Relaxed structures: Al0.4375Ga0.5625As/Al0.1875Ga0.8125As on GaAs(001)

Each layer is strained to the substrate's lattice, and an alloy is one quasirandom cell.

A superlattice of the two layers (Al14As48Ga34), relaxed in r2SCAN:
96
Lattice="7.9917 0 0 0 7.9917 0 0 0 33.9576" pbc="T T T"
Al 0.001 3.998 0.707
Ga 3.996 3.997 0.714
Al 0.001 7.99 0.707
Ga 3.996 7.99 0.714
As 1.995 0.003 2.127
As 5.997 0 2.126
As 1.996 3.994 2.126
As 5.996 3.996 2.124
Al 2 2 3.543
Ga 5.991 1.999 3.544
Ga 2 5.992 3.54
Ga 5.991 5.992 3.542
As 0.001 1.995 4.956
As 3.995 1.998 4.958
As 0 5.996 4.956
As 3.995 5.994 4.957
Al 7.991 0 6.372
Ga 3.998 3.997 6.371
Ga 7.991 3.997 6.369
Ga 3.998 7.991 6.373
As 1.997 0.001 7.788
As 5.995 0.002 7.789
As 1.999 3.995 7.79
As 5.993 3.993 7.79
Al 1.999 1.997 9.203
Al 5.993 1.996 9.208
Al 1.997 5.994 9.199
Ga 5.991 5.993 9.202
As 0.001 1.998 10.619
As 3.995 1.999 10.618
As 0.001 5.994 10.618
As 3.993 5.993 10.617
Al 0 3.997 12.031
Ga 3.998 3.998 12.038
Al 0 7.99 12.032
Ga 3.998 7.99 12.038
As 1.997 3.995 13.448
As 5.996 3.996 13.449
As 1.996 0.002 13.45
As 5.997 0 13.45
Al 2.001 2 14.865
Ga 5.991 1.999 14.868
Ga 2 5.993 14.863
Ga 5.991 5.992 14.865
As 0.002 1.996 16.278
As 3.994 1.998 16.281
As 0 5.997 16.279
As 3.996 5.994 16.281
Ga 3.997 0 17.698
Al 7.99 0.001 17.695
Ga 3.998 3.996 17.694
Ga 7.991 3.996 17.691
As 1.997 0 19.107
As 1.999 3.996 19.106
As 5.993 3.997 19.108
As 5.995 7.99 19.108
Ga 2 1.998 20.522
Ga 5.992 1.998 20.521
Ga 2 5.994 20.522
Ga 5.992 5.994 20.523
As 0 1.998 21.938
As 3.996 1.999 21.939
As 0 5.994 21.939
As 3.996 5.993 21.94
Al 0 0 23.347
Al 0 3.996 23.347
Ga 3.996 0 23.355
Ga 3.996 3.996 23.355
As 1.995 0 24.765
As 5.996 0 24.765
As 1.996 3.996 24.764
As 5.996 3.996 24.764
Ga 2.001 1.999 26.181
Ga 5.991 1.999 26.181
Ga 2.001 5.992 26.181
Ga 5.991 5.992 26.181
As 0 1.996 27.596
As 3.996 1.998 27.598
As 0 5.996 27.596
As 3.996 5.994 27.598
Al 0 0 29.011
Ga 3.996 0 29.013
Ga 0 3.996 29.007
Ga 3.996 3.996 29.01
As 1.997 0 30.424
As 5.995 0 30.424
As 1.998 3.996 30.424
As 5.993 3.996 30.424
Ga 1.999 1.998 31.84
Ga 5.992 1.998 31.84
Ga 1.999 5.994 31.84
Ga 5.992 5.994 31.838
As 0 1.998 33.257
As 3.996 1.999 33.257
As 3.997 5.993 33.255
As 7.99 5.994 33.255
